Relaxed surfaces of In2GaZr4N2 (P3m1)

Miller indices refer to the conventional cell with roughly a = 6.6 Å, c = 17.2 Å. A slab's termination, or an adsorbate's site, needn't be the most stable one. Unless it was free, the lattice is the bulk crystal's, which may come from another functional.

A (0001) slab (4 Ga, 8 In, 8 N and 16 Zr atoms), relaxed in r2SCAN with the first 16 atoms held:
36
Lattice="6.5733 0 0 -3.2866 5.6926 0 0 0 29.5929" pbc="T T F"
In 1.64 0.947 6.317
In 4.933 0.947 6.317
In 0 3.795 6.301
In 3.287 3.799 6.317
Zr 0 0 8.826
Zr -1.637 2.85 8.82
Zr 1.637 2.85 8.82
Zr 0 5.685 8.82
N 0 1.907 10.087
N 3.287 1.898 10.053
N -1.635 4.739 10.087
N 1.635 4.739 10.087
Zr 1.658 0.957 11.325
Zr 4.915 0.957 11.325
Zr 3.287 3.778 11.325
Zr 0 3.795 11.393
In 0 0 13.618
Ga 3.287 0.077 13.62
Ga 1.71 2.808 13.62
Ga 4.863 2.808 13.62
Zr 0 3.795 15.844
Zr 1.653 0.954 15.915
Zr 4.92 0.954 15.915
Zr 3.287 3.784 15.915
N 0 1.913 17.143
N 3.287 1.898 17.141
N -1.63 4.736 17.143
N 1.63 4.736 17.143
Zr 0 0 18.402
Zr -1.634 2.852 18.412
Zr 1.634 2.852 18.412
Zr 0 5.682 18.412
Ga 0 3.795 20.594
In 1.664 0.96 20.919
In 4.91 0.96 20.919
In 3.287 3.772 20.919

A (0001) slab with CO added as an adsorbate (1 C, 4 Ga, 8 In, 8 N, 1 O and 16 Zr atoms), relaxed in r2SCAN with the first 16 atoms held:
38
Lattice="6.5733 0 0 -3.2866 5.6926 0 0 0 29.5929" pbc="T T F"
In 1.64 0.947 6.317
In 4.933 0.947 6.317
In 0 3.795 6.301
In 3.287 3.799 6.317
Zr 0 0 8.826
Zr -1.637 2.85 8.82
Zr 1.637 2.85 8.82
Zr 0 5.685 8.82
N 0 1.907 10.087
N 3.287 1.898 10.053
N -1.635 4.739 10.087
N 1.635 4.739 10.087
Zr 1.658 0.957 11.325
Zr 4.915 0.957 11.325
Zr 3.287 3.778 11.325
Zr 0 3.795 11.393
In 0 0.001 13.625
Ga 3.286 0.06 13.626
Ga 1.694 2.817 13.626
Ga 4.878 2.817 13.626
Zr 1.656 0.958 15.929
Zr 4.916 0.958 15.93
Zr -0.001 3.796 15.866
Zr 3.286 3.781 15.929
N -0.001 1.905 17.156
N 3.286 1.899 17.175
N -1.639 4.742 17.156
N 1.637 4.742 17.156
Zr 6.572 0.001 18.404
Zr -1.635 2.853 18.431
Zr 1.634 2.852 18.431
Zr -0.001 5.684 18.431
Ga 0.003 3.794 20.574
In 1.665 0.963 20.909
In 4.898 0.966 20.909
In 3.285 3.764 20.909
C -0.008 3.793 22.555
O -0.01 3.794 23.697

A (0001) slab with CO added as an adsorbate (1 C, 4 Ga, 8 In, 8 N, 1 O and 16 Zr atoms), relaxed in r2SCAN with the first 20 atoms held:
38
Lattice="6.5733 0 0 -3.2866 5.6926 0 0 0 29.5929" pbc="T T F"
In 1.663 0.96 6.155
In 4.911 0.96 6.155
In 3.287 3.773 6.155
Ga 0 3.795 6.474
Zr 0 0 8.675
Zr -1.633 2.852 8.661
Zr 1.633 2.852 8.661
Zr 0 5.681 8.661
N 0 1.91 9.926
N 3.287 1.898 9.905
N -1.633 4.738 9.926
N 1.633 4.738 9.926
Zr 1.658 0.957 11.169
Zr 4.916 0.957 11.169
Zr 0 3.795 11.237
Zr 3.287 3.779 11.169
In 0 0 13.469
Ga 3.287 0.069 13.468
Ga 1.703 2.812 13.468
Ga 4.871 2.812 13.468
Zr -0.002 3.794 15.694
Zr 1.649 0.963 15.774
Zr 4.92 0.963 15.764
Zr 3.286 3.784 15.781
N -0.003 1.912 17.001
N 3.277 1.902 17.021
N -1.642 4.747 17
N 1.645 4.733 16.991
Zr 0.017 5.676 18.206
Zr 6.561 0.013 18.27
Zr -1.649 2.855 18.252
Zr 1.622 2.855 18.273
In 1.761 0.884 20.698
In 3.329 3.778 20.725
In 4.89 0.929 20.794
In -0.009 3.832 20.803
C -0.657 2.26 22.56
O -0.648 2.253 23.719
